Relaxed surfaces of LaMg4Ni (Pmma)

Miller indices refer to the conventional cell with roughly a = 8.6 Å, b = 4.3 Å, c = 7.4 Å. A slab's termination, or an adsorbate's site, needn't be the most stable one. Unless it was free, the lattice is the bulk crystal's, which may come from another functional.

A (101) slab (8 La, 32 Mg and 8 Ni atoms), relaxed in RPBE:
48
Lattice="8.7343 0 0 0 11.5047 0 0 0 27.0157" pbc="T T F"
Mg 0 8.383 7.948
La 4.367 0.283 8.872
La 0 0.357 8.864
Mg 2.384 6.447 8.952
Mg 6.351 6.447 8.952
Mg 2.234 2.973 9.368
Mg 6.5 2.973 9.368
Mg 2.208 9.231 9.956
Mg 6.527 9.231 9.956
Ni 0 7.61 10.406
Mg 0 4.901 10.456
Ni 4.367 7.598 10.507
Mg 4.367 4.851 10.658
Ni 0 2.182 10.834
Ni 4.367 2.099 10.85
Mg 2.176 0.53 11.501
Mg 6.558 0.53 11.501
Mg 2.156 6.743 11.943
Mg 6.578 6.743 11.943
Mg 2.139 3.46 12.315
Mg 6.595 3.46 12.315
La 4.367 9.431 12.613
La 0 9.384 12.675
Mg 0 1.557 13.503
Mg 4.367 1.619 13.512
La 4.367 5.297 14.341
La 0 5.249 14.403
Mg 2.228 11.221 14.701
Mg 6.507 11.221 14.701
Mg 2.211 7.938 15.072
Mg 6.523 7.938 15.072
Mg 2.191 2.646 15.515
Mg 6.543 2.646 15.515
Ni 4.367 0.995 16.182
Ni 0 1.077 16.166
Mg 0 9.83 16.357
Ni 0 7.083 16.508
Ni 4.367 7.071 16.61
Mg 4.367 9.78 16.56
Mg 2.159 5.45 17.06
Mg 6.575 5.45 17.06
Mg 2.133 0.203 17.648
Mg 6.601 0.203 17.648
La 0 2.893 18.144
Mg 1.983 8.233 18.064
Mg 6.751 8.233 18.064
La 4.367 2.819 18.151
Mg 4.367 6.298 19.068

A (101) slab with Cl added as an adsorbate (1 Cl, 8 La, 32 Mg and 8 Ni atoms), relaxed in RPBE with the first 25 atoms held:
49
Lattice="8.7343 0 0 0 11.5047 0 0 0 27.0157" pbc="T T F"
Mg 0 8.383 6.698
La 4.367 0.283 7.622
La 0 0.357 7.614
Mg 2.384 6.447 7.702
Mg 6.351 6.447 7.702
Mg 2.234 2.973 8.118
Mg 6.5 2.973 8.118
Mg 2.208 9.231 8.706
Mg 6.527 9.231 8.706
Mg 0 4.901 9.206
Ni 0 7.61 9.156
Ni 4.367 7.598 9.257
Mg 4.367 4.851 9.408
Ni 4.367 2.099 9.6
Ni 0 2.182 9.584
Mg 2.176 0.53 10.251
Mg 6.558 0.53 10.251
Mg 2.156 6.743 10.693
Mg 6.578 6.743 10.693
Mg 2.139 3.46 11.065
Mg 6.595 3.46 11.065
La 0 9.384 11.425
La 4.367 9.431 11.363
Mg 0 1.557 12.253
Mg 4.367 1.619 12.262
La 8.722 5.25 13.149
La 4.381 5.302 13.082
Mg 2.227 11.225 13.442
Mg 6.506 11.228 13.431
Mg 2.213 7.945 13.797
Mg 6.523 7.949 13.81
Mg 6.546 2.644 14.275
Mg 2.195 2.657 14.254
Ni 4.344 1.012 14.947
Ni 0.03 1.089 14.925
Mg 8.726 9.85 15.088
Ni 0 7.097 15.222
Ni 4.372 7.083 15.343
Mg 4.379 9.794 15.26
Mg 2.161 5.472 15.778
Mg 6.587 5.463 15.823
Mg 2.147 0.153 16.371
Mg 6.591 0.25 16.362
Mg 1.987 8.247 16.775
Mg 6.753 8.26 16.789
La 4.328 2.836 16.934
La 0.049 2.884 16.918
Mg 4.375 6.35 17.801
Cl 2.161 1.627 18.577

A (101) slab with Cl added as an adsorbate (1 Cl, 8 La, 32 Mg and 8 Ni atoms), relaxed in RPBE with the first 25 atoms held:
49
Lattice="8.7343 0 0 0 11.5047 0 0 0 27.0157" pbc="T T F"
Mg 0 8.383 6.698
La 4.367 0.283 7.622
La 0 0.357 7.614
Mg 2.384 6.447 7.702
Mg 6.351 6.447 7.702
Mg 2.234 2.973 8.118
Mg 6.5 2.973 8.118
Mg 2.208 9.231 8.706
Mg 6.527 9.231 8.706
Mg 0 4.901 9.206
Ni 0 7.61 9.156
Ni 4.367 7.598 9.257
Mg 4.367 4.851 9.408
Ni 4.367 2.099 9.6
Ni 0 2.182 9.584
Mg 2.176 0.53 10.251
Mg 6.558 0.53 10.251
Mg 2.156 6.743 10.693
Mg 6.578 6.743 10.693
Mg 2.139 3.46 11.065
Mg 6.595 3.46 11.065
La 0 9.384 11.425
La 4.367 9.431 11.363
Mg 0 1.557 12.253
Mg 4.367 1.619 12.262
La -0.001 5.239 13.139
La 4.367 5.313 13.09
Mg 2.219 11.22 13.439
Mg 6.516 11.22 13.44
Mg 2.207 7.943 13.821
Mg 6.527 7.943 13.823
Mg 2.219 2.639 14.272
Mg 6.515 2.639 14.272
Ni 4.367 0.96 14.921
Ni 0 1.08 14.902
Mg 0 9.833 15.125
Ni 0 7.084 15.251
Mg 4.368 9.766 15.273
Ni 4.366 7.045 15.493
Mg 2.158 5.467 15.763
Mg 6.577 5.466 15.767
Mg 2.16 0.198 16.369
Mg 6.575 0.198 16.37
Mg 2.015 8.239 16.804
Mg 6.721 8.239 16.806
La 8.733 2.853 16.859
La 4.368 2.837 17.016
Mg 4.37 6.394 17.938
Cl 4.356 4.45 19.44

A (101) slab with Cl added as an adsorbate (1 Cl, 8 La, 32 Mg and 8 Ni atoms), relaxed in RPBE with the first 25 atoms held:
49
Lattice="8.7343 0 0 0 11.5047 0 0 0 27.0157" pbc="T T F"
Mg 0 8.383 6.698
La 4.367 0.283 7.622
La 0 0.357 7.614
Mg 2.384 6.447 7.702
Mg 6.351 6.447 7.702
Mg 2.234 2.973 8.118
Mg 6.5 2.973 8.118
Mg 2.208 9.231 8.706
Mg 6.527 9.231 8.706
Mg 0 4.901 9.206
Ni 0 7.61 9.156
Ni 4.367 7.598 9.257
Mg 4.367 4.851 9.408
Ni 4.367 2.099 9.6
Ni 0 2.182 9.584
Mg 2.176 0.53 10.251
Mg 6.558 0.53 10.251
Mg 2.156 6.743 10.693
Mg 6.578 6.743 10.693
Mg 2.139 3.46 11.065
Mg 6.595 3.46 11.065
La 0 9.384 11.425
La 4.367 9.431 11.363
Mg 0 1.557 12.253
Mg 4.367 1.619 12.262
La 4.367 5.322 13.07
La 0 5.221 13.168
Mg 2.246 11.222 13.418
Mg 6.489 11.222 13.418
Mg 2.203 7.951 13.808
Mg 6.532 7.951 13.808
Mg 2.222 2.651 14.293
Mg 6.512 2.651 14.293
Ni 4.367 0.961 14.917
Ni 0 1.126 14.956
Mg 0 9.877 15.054
Ni 0 7.105 15.216
Ni 4.367 7.037 15.269
Mg 4.367 9.754 15.284
Mg 2.16 5.497 15.808
Mg 6.574 5.497 15.808
Mg 2.172 0.211 16.34
Mg 6.562 0.211 16.34
Mg 1.884 8.279 16.811
Mg 6.851 8.279 16.811
La 0 2.966 16.888
La 4.367 2.894 17.052
Mg 4.367 6.555 17.775
Cl 4.367 1.593 19.365

A (101) slab with Mg beyond the crystal's formula (4 La, 17 Mg and 4 Ni atoms), relaxed in r2SCAN:
25
Lattice="4.4265 0 0 0 11.1735 0 0 0 26.706" pbc="T T F"
Mg 0 8.146 7.936
La 0 0.407 8.813
Mg 2.213 6.224 8.942
Mg 2.213 2.959 9.367
Mg 2.213 9.003 9.843
Ni 0 7.416 10.37
Mg 0 4.772 10.519
Ni 0 2.108 10.759
Mg 2.213 0.601 11.388
Mg 2.213 6.615 11.819
Mg 2.213 3.431 12.219
La 0 9.215 12.457
Mg 0 1.634 13.353
La 0 5.226 14.249
Mg 2.213 11.01 14.487
Mg 2.213 7.825 14.887
Mg 2.213 2.666 15.318
Ni 0 1.159 15.947
Mg 0 9.669 16.187
Ni 0 7.025 16.336
Mg 2.213 5.438 16.863
Mg 2.213 0.308 17.339
Mg 2.213 8.217 17.764
La 0 2.861 17.893
Mg 0 6.295 18.77

A (101) slab (8 La, 32 Mg and 8 Ni atoms), relaxed in r2SCAN:
48
Lattice="8.8529 0 0 0 11.1735 0 0 0 26.706" pbc="T T F"
Mg 0 7.937 8.023
La 4.426 0.289 8.839
La 0 0.372 8.838
Mg 2.629 6.302 8.84
Mg 6.224 6.302 8.84
Mg 2.279 2.947 9.337
Mg 6.573 2.947 9.337
Mg 2.224 8.983 9.882
Mg 6.629 8.983 9.882
Mg 0 4.855 10.259
Ni 0 7.524 10.487
Ni 4.426 7.454 10.474
Mg 4.426 4.722 10.642
Ni 4.426 2.034 10.744
Ni 0 2.162 10.717
Mg 2.209 0.594 11.397
Mg 6.644 0.594 11.397
Mg 2.187 6.594 11.78
Mg 6.666 6.594 11.78
Mg 2.138 3.429 12.187
Mg 6.715 3.429 12.187
La 0 9.203 12.503
La 4.426 9.203 12.511
Mg 0 1.634 13.353
Mg 4.426 1.634 13.353
La 0 5.238 14.203
La 4.426 5.237 14.195
Mg 2.138 11.011 14.519
Mg 6.715 11.011 14.519
Mg 2.187 7.846 14.926
Mg 6.666 7.846 14.926
Mg 2.209 2.673 15.309
Mg 6.644 2.673 15.309
Ni 0 1.105 15.99
Ni 4.426 1.234 15.962
Mg 4.426 9.719 16.064
Ni 0 6.917 16.219
Ni 4.426 6.986 16.232
Mg 0 9.586 16.447
Mg 2.224 5.458 16.824
Mg 6.629 5.458 16.824
Mg 2.279 0.32 17.369
Mg 6.573 0.32 17.369
La 0 2.896 17.868
La 4.426 2.979 17.867
Mg 2.629 8.139 17.866
Mg 6.224 8.139 17.866
Mg 0 6.504 18.683

A (101) slab with La3Ni beyond the crystal's formula (10 La, 28 Mg and 8 Ni atoms), relaxed in r2SCAN:
46
Lattice="8.8529 0 0 0 11.1735 0 0 0 24.8442" pbc="T T F"
La 6.64 6.515 7.663
La 4.449 0.415 7.918
La 8.831 0.415 7.918
Mg 2.213 6.235 7.977
Mg 2.213 2.964 8.427
Mg 6.64 2.967 8.44
Mg 2.213 8.962 8.862
Mg 6.64 9.169 9.124
Ni 4.524 7.456 9.277
Ni 8.755 7.456 9.277
Mg 0.006 4.78 9.609
Mg 4.42 4.78 9.609
Ni 0.008 2.1 9.837
Ni 4.418 2.1 9.837
Mg 2.213 0.611 10.456
Mg 6.64 0.654 10.505
Mg 2.213 6.582 10.888
Mg 6.64 6.641 10.879
Mg 2.213 3.455 11.31
Mg 6.64 3.472 11.287
La 0.047 9.191 11.499
La 4.38 9.191 11.499
Mg 0 1.634 12.422
Mg 4.426 1.634 12.422
La 4.473 5.25 13.345
La 8.806 5.25 13.345
Mg 6.64 10.986 13.534
Mg 2.213 10.969 13.558
Mg 2.213 7.8 13.965
Mg 6.64 7.859 13.956
Mg 2.213 2.613 14.339
Mg 6.64 2.656 14.388
Ni 4.435 1.167 15.007
Ni 8.844 1.167 15.007
Mg 4.433 9.661 15.235
Mg 8.847 9.661 15.235
Ni 0.098 6.985 15.567
Ni 4.328 6.985 15.567
Mg 2.213 5.272 15.72
Mg 6.64 5.479 15.983
Mg 2.213 0.3 16.405
Mg 6.64 0.303 16.418
La 0.022 2.852 16.926
La 4.404 2.852 16.926
Mg 6.64 8.206 16.867
La 2.213 7.925 17.181

A (101) slab with Mg9Ni2 beyond the crystal's formula (2 La, 17 Mg and 4 Ni atoms), relaxed in r2SCAN:
23
Lattice="4.4265 0 0 0 11.1735 0 0 0 24.8442" pbc="T T F"
Mg 2.213 6.245 8.041
Mg 2.213 2.703 8.479
Mg 0 0.104 8.578
Mg 2.213 9.015 8.92
Ni 0 7.44 9.404
Mg 0 4.782 9.565
Ni 0 2.234 9.944
Mg 2.213 0.595 10.533
Mg 2.213 6.634 10.904
Mg 2.213 3.462 11.261
La 0 9.188 11.539
Mg 0 1.634 12.422
La 0 5.253 13.305
Mg 2.213 10.978 13.583
Mg 2.213 7.807 13.94
Mg 2.213 2.673 14.311
Ni 0 1.033 14.901
Mg 0 9.659 15.279
Ni 0 7 15.44
Mg 2.213 5.426 15.924
Mg 0 3.163 16.266
Mg 2.213 0.564 16.365
Mg 2.213 8.196 16.803

A (101) slab with Mg8Ni2 beyond the crystal's formula (6 La, 32 Mg and 8 Ni atoms), relaxed in r2SCAN:
46
Lattice="8.8529 0 0 0 11.1735 0 0 0 24.8442" pbc="T T F"
La 4.426 0.237 8.009
Mg 2.19 6.233 8.056
Mg 6.663 6.233 8.056
Mg 0 0.268 8.37
Mg 2.045 2.827 8.455
Mg 6.808 2.827 8.455
Mg 2.044 8.999 8.911
Mg 6.809 8.999 8.911
Ni 4.426 7.498 9.297
Mg 4.426 4.69 9.472
Ni 0 7.381 9.561
Mg 0 4.802 9.686
Ni 4.426 2.018 9.776
Ni 0 2.249 9.988
Mg 2.152 0.586 10.476
Mg 6.701 0.586 10.476
Mg 2.342 6.615 10.91
Mg 6.511 6.615 10.91
Mg 2.243 3.431 11.286
Mg 6.61 3.431 11.286
La 4.426 9.28 11.399
La 0 9.127 11.599
Mg 0 1.634 12.422
Mg 4.426 1.634 12.422
La 0 5.314 13.245
La 4.426 5.161 13.445
Mg 2.243 11.01 13.558
Mg 6.61 11.01 13.558
Mg 2.342 7.826 13.934
Mg 6.511 7.826 13.934
Mg 2.152 2.681 14.369
Mg 6.701 2.681 14.369
Ni 0 1.018 14.857
Ni 4.426 1.25 15.069
Mg 0 9.638 15.159
Ni 0 7.06 15.283
Mg 4.426 9.751 15.372
Ni 4.426 6.943 15.547
Mg 2.044 5.442 15.933
Mg 6.809 5.442 15.933
Mg 2.045 0.44 16.389
Mg 6.808 0.44 16.389
Mg 0 2.999 16.474
La 4.426 3.03 16.835
Mg 2.19 8.208 16.789
Mg 6.663 8.208 16.789

A (101) slab with Mg3 beyond the crystal's formula (4 La, 19 Mg and 4 Ni atoms), relaxed in r2SCAN:
27
Lattice="4.4265 0 0 0 11.1735 0 0 0 28.5678" pbc="T T F"
Mg 0 9.003 8.692
Mg 0 1.526 8.804
La 0 5.206 9.683
Mg 2.213 10.901 9.893
Mg 2.213 7.754 10.32
Mg 2.213 2.572 10.676
Ni 0 1.024 11.309
Ni 0 6.92 11.671
Mg 0 9.593 11.687
Mg 2.213 5.404 12.25
Mg 2.213 0.26 12.784
Mg 2.213 8.221 13.208
La 0 2.859 13.288
Mg 0 6.447 14.284
La 0 10.035 15.279
Mg 2.213 4.673 15.36
Mg 2.213 1.461 15.784
Mg 2.213 7.49 16.317
Mg 0 3.301 16.88
Ni 0 5.974 16.896
Ni 0 0.697 17.259
Mg 2.213 10.322 17.892
Mg 2.213 5.14 18.248
Mg 2.213 1.994 18.675
La 0 7.688 18.885
Mg 0 0.195 19.764
Mg 0 3.891 19.876

A (101) slab with Mg7 beyond the crystal's formula (4 La, 23 Mg and 4 Ni atoms), relaxed in r2SCAN:
31
Lattice="4.4265 0 0 0 11.1735 0 0 0 29.7108" pbc="T T F"
Mg 2.213 6.881 8.028
Mg 2.213 3.744 8.139
Mg 0 8.908 9.166
Mg 0 1.783 9.28
La 0 5.335 10.181
Mg 2.213 10.985 10.374
Mg 2.213 7.844 10.971
Mg 2.213 2.647 11.231
Ni 0 1.069 11.784
Mg 0 9.658 12.203
Ni 0 7.038 12.32
Mg 2.213 5.453 12.845
Mg 2.213 0.286 13.312
La 0 2.854 13.834
Mg 2.213 8.267 13.815
Mg 0 6.447 14.855
Mg 2.213 4.627 15.896
La 0 10.041 15.877
Mg 2.213 1.435 16.398
Mg 2.213 7.441 16.866
Ni 0 5.857 17.391
Mg 0 3.236 17.508
Ni 0 0.651 17.926
Mg 2.213 10.248 18.479
Mg 2.213 5.05 18.739
Mg 2.213 1.91 19.337
La 0 7.56 19.53
Mg 0 11.111 20.431
Mg 0 3.986 20.545
Mg 2.213 9.15 21.572
Mg 2.213 6.014 21.683

A (101) slab with LaMg3Ni beyond the crystal's formula (4 La, 15 Mg and 4 Ni atoms), relaxed in r2SCAN:
23
Lattice="4.4265 0 0 0 11.1735 0 0 0 24.8442" pbc="T T F"
La 0 0.385 7.915
Mg 2.213 6.239 8.044
Mg 2.213 2.953 8.415
Mg 2.213 8.964 8.961
Ni 0 7.448 9.446
Mg 0 4.764 9.609
Ni 0 2.08 9.821
Mg 2.213 0.605 10.457
Mg 2.213 6.599 10.919
Mg 2.213 3.431 11.287
La 0 9.212 11.525
Mg 0 1.634 12.422
La 0 5.229 13.32
Mg 2.213 11.01 13.557
Mg 2.213 7.842 13.926
Mg 2.213 2.663 14.387
Ni 0 1.187 15.023
Mg 0 9.677 15.236
Ni 0 6.993 15.399
Mg 2.213 5.476 15.883
Mg 2.213 0.314 16.43
Mg 2.213 8.201 16.8
La 0 2.882 16.929

A (101) slab with La2Mg2 beyond the crystal's formula (10 La, 34 Mg and 8 Ni atoms), relaxed in r2SCAN:
52
Lattice="4.4265 0 0 0 22.3471 0 0 0 28.5678" pbc="T T F"
La 0 20.213 8.232
Mg 0 12.949 8.778
Mg 0 1.441 8.91
La 0 16.414 9.682
La 0 5.095 9.777
Mg 2.213 11 9.786
Mg 2.213 22.052 9.981
Mg 2.213 7.688 10.259
Mg 2.213 18.938 10.314
Mg 2.213 13.796 10.685
Mg 2.213 2.537 10.83
Ni 0 12.179 11.195
Ni 0 1.027 11.443
Mg 0 9.532 11.377
Ni 0 18.116 11.639
Ni 0 6.862 11.668
Mg 0 20.765 11.662
Mg 2.213 5.378 12.327
Mg 2.213 16.592 12.277
Mg 2.213 11.398 12.658
Mg 2.213 0.267 12.886
Mg 2.213 8.217 13.104
Mg 2.213 19.399 13.223
La 0 14.005 13.286
La 0 2.874 13.444
Mg 0 6.447 14.284
Mg 0 17.621 14.284
La 0 10.021 15.123
Mg 2.213 15.843 15.345
La 0 21.236 15.282
Mg 2.213 4.678 15.464
Mg 2.213 12.627 15.682
Mg 2.213 1.497 15.909
Mg 2.213 7.516 16.241
Mg 2.213 18.649 16.291
Ni 0 6.032 16.9
Mg 0 14.477 16.906
Ni 0 17.126 16.929
Ni 0 11.867 17.125
Mg 0 3.363 17.191
Ni 0 0.715 17.373
Mg 2.213 10.357 17.738
Mg 2.213 21.445 17.883
Mg 2.213 5.206 18.309
Mg 2.213 16.304 18.254
Mg 2.213 13.189 18.587
Mg 2.213 1.894 18.782
La 0 7.799 18.791
La 0 18.828 18.886
Mg 0 11.453 19.658
Mg 0 22.292 19.789
La 0 15.028 20.336

A (101) slab with La2Mg beyond the crystal's formula (6 La, 17 Mg and 4 Ni atoms), relaxed in r2SCAN:
27
Lattice="4.4265 0 0 0 11.1735 0 0 0 28.5678" pbc="T T F"
La 0 8.951 8.178
Mg 0 1.398 8.819
La 0 5.125 9.708
Mg 2.213 10.823 9.903
Mg 2.213 7.684 10.27
Mg 2.213 2.505 10.734
Ni 0 0.97 11.337
Ni 0 6.88 11.617
Mg 0 9.534 11.595
Mg 2.213 5.382 12.28
Mg 2.213 0.235 12.797
Mg 2.213 8.193 13.177
La 0 2.856 13.338
Mg 0 6.447 14.284
La 0 10.038 15.23
Mg 2.213 4.701 15.391
Mg 2.213 1.486 15.771
Mg 2.213 7.512 16.287
Mg 0 3.361 16.973
Ni 0 6.015 16.951
Ni 0 0.751 17.231
Mg 2.213 10.389 17.834
Mg 2.213 5.211 18.298
Mg 2.213 2.072 18.665
La 0 7.77 18.86
Mg 0 0.322 19.749
La 0 3.943 20.39

A (101) slab with La6Mg2Ni2 beyond the crystal's formula (12 La, 26 Mg and 8 Ni atoms), relaxed in r2SCAN:
46
Lattice="8.8529 0 0 0 11.1735 0 0 0 24.8442" pbc="T T F"
La 6.64 6.597 7.673
La 4.563 0.178 7.967
La 8.716 0.178 7.967
La 2.213 2.916 7.979
Mg 2.213 6.418 7.954
Mg 6.64 2.93 8.348
Mg 2.213 9.042 8.976
Ni 4.51 7.529 9.343
Ni 8.769 7.529 9.343
Mg 6.64 9.151 9.262
Mg 4.46 4.857 9.603
Mg 8.819 4.857 9.603
Ni 0.073 2.172 9.773
Ni 4.353 2.172 9.773
Mg 2.213 0.613 10.446
Mg 6.64 0.654 10.566
Mg 2.213 6.594 10.866
Mg 6.64 6.66 10.893
Mg 2.213 3.434 11.221
Mg 6.64 3.462 11.243
La 0.056 9.17 11.592
La 4.37 9.17 11.592
Mg 0 1.634 12.422
Mg 4.426 1.634 12.422
La 4.483 5.271 13.253
La 8.797 5.271 13.253
Mg 2.213 10.978 13.601
Mg 6.64 11.007 13.623
Mg 2.213 7.781 13.952
Mg 6.64 7.847 13.978
Mg 2.213 2.613 14.278
Mg 6.64 2.654 14.398
Ni 4.5 1.095 15.072
Ni 8.78 1.095 15.072
Mg 0.034 9.584 15.241
Mg 4.393 9.584 15.241
Ni 0.084 6.912 15.502
Ni 4.343 6.912 15.502
Mg 2.213 5.29 15.582
Mg 6.64 5.399 15.869
Mg 2.213 0.337 16.497
La 6.64 0.352 16.865
La 0.137 3.09 16.877
La 4.29 3.09 16.877
Mg 6.64 8.023 16.89
La 2.213 7.844 17.171

A (101) slab with La3MgNi beyond the crystal's formula (6 La, 13 Mg and 4 Ni atoms), relaxed in r2SCAN:
23
Lattice="4.4265 0 0 0 11.1735 0 0 0 24.8442" pbc="T T F"
La 2.213 6.467 7.575
La 0 0.472 7.916
Mg 2.213 2.981 8.458
Mg 2.213 9.175 9
Ni 0 7.457 9.111
Mg 0 4.813 9.625
Ni 0 2.142 9.865
Mg 2.213 0.657 10.493
Mg 2.213 6.638 10.848
Mg 2.213 3.494 11.314
La 0 9.194 11.459
Mg 0 1.634 12.422
La 0 5.247 13.385
Mg 2.213 10.946 13.531
Mg 2.213 7.803 13.996
Mg 2.213 2.61 14.352
Ni 0 1.125 14.979
Mg 0 9.628 15.219
Ni 0 6.984 15.734
Mg 2.213 5.265 15.844
Mg 2.213 0.286 16.387
La 0 2.795 16.929
La 2.213 7.974 17.269

A (101) slab with La2Mg5 beyond the crystal's formula (6 La, 21 Mg and 4 Ni atoms), relaxed in r2SCAN:
31
Lattice="4.4265 0 0 0 11.1735 0 0 0 29.7108" pbc="T T F"
Mg 2.213 6.444 7.887
Mg 2.213 3.368 8.207
La 0 9.106 8.583
Mg 0 1.551 9.362
La 0 5.144 10.222
Mg 2.213 10.937 10.457
Mg 2.213 7.779 10.814
Mg 2.213 2.569 11.328
Ni 0 1.03 11.913
Mg 0 9.605 12.116
Ni 0 6.987 12.25
Mg 2.213 5.438 12.853
Mg 2.213 0.26 13.37
Mg 2.213 8.228 13.729
La 0 2.861 13.917
Mg 0 6.447 14.855
La 0 10.034 15.794
Mg 2.213 4.667 15.982
Mg 2.213 1.46 16.34
Mg 2.213 7.457 16.858
Ni 0 5.908 17.461
Mg 0 3.29 17.595
Ni 0 0.691 17.798
Mg 2.213 10.325 18.383
Mg 2.213 5.116 18.896
Mg 2.213 1.958 19.254
La 0 7.75 19.489
Mg 0 0.17 20.348
La 0 3.788 21.127
Mg 2.213 9.526 21.504
Mg 2.213 6.45 21.824
